SbP3S2Se4 (Cm)

This crystal was built from As2SSe2 (C2/m; itself a constructed crystal) by replacing As by P, then replacing 25% of the P by Sb in an ordered pattern.

Method
The geometry is from rVV10 (our DFT code, 420 eV cutoff) under symmetry constraints. Values from the hybrid HSE06+D3(BJ) (VASP), the machine-learned potential MACE-MPA-0+D3(BJ) and r2SCAN+D3(BJ) (our DFT code) follow a separate relaxation.

Computing times, on virtual CPUs of a shared AMD EPYC server
Method | k-points | One run
rVV10 (our DFT code) | 7×7×3 | 76 s on 1 CPU
r2SCAN+D3(BJ) (our DFT code) | 7×7×3 | 55 s on 1 CPU
HSE06+D3(BJ) (VASP) | 4×4×2 | not given
MACE-MPA-0+D3(BJ) | n/a | under 1 s on 1 CPU
One run is the wall time to compute the 10-atom cell from scratch, at fixed geometry with those k-points, plus any analysis of its bands, orbitals and charges, which differs between methods. Semilocal runs correct the energies, forces and stresses of HSE06+D3(BJ) (VASP) for a coarse k-mesh, and a single run's time leaves them out.

Spin-orbit coupling is left out of the properties listed below, though the crystal holds Sb. The formation energy's elemental references include orthorhombic P and the S8 molecule. HSE06+D3(BJ) (VASP): In tests on layered crystals, this functional made a layer's own lattice about 1% too small, and put the layers about 3% too close. The HSE06+D3(BJ) k-mesh is coarse, which can put its gap about 0.05 eV off. The geometry comes from the rVV10 functional, which tends to make lattice constants too large, by up to about 3%.

Properties
Property | rVV10 | HSE06+D3(BJ) | MACE-MPA-0+D3(BJ) | r2SCAN+D3(BJ)
Band gap (eV) | 0.20 | 0.55 | n/a | 0.26
Formation energy (eV/atom) | −0.076 | −0.082 | −0.063 | −0.083
Volume per atom (Å³) | 24.14 | 21.27 | 24.05 | 23.25

Stability
At 0 K, rVV10 finds it unstable, with imaginary vibration at the zone centre (down to 111i cm⁻¹).

Structure
The crystal is monoclinic (Cm). Its primitive cell in extended XYZ format, in Å:
10
Lattice="0 -3.7072 0 -6.9645 1.8536 0.0257 1.0109 0 -9.3544" pbc="T T T"
S -4.846 -1.854 -0.414
S -1.114 0 -8.953
Sb -5.037 -1.854 -5.341
P -1.045 0 -3.781
P -2.846 -1.854 -1.13
P -3.121 0 -8.07
Se -2.476 -1.854 -6.366
Se -3.268 0 -3.069
Se -0.045 -1.854 -2.533
Se -5.97 0 -6.986

Sb has 3 Se at 2.65 to 2.76 Å.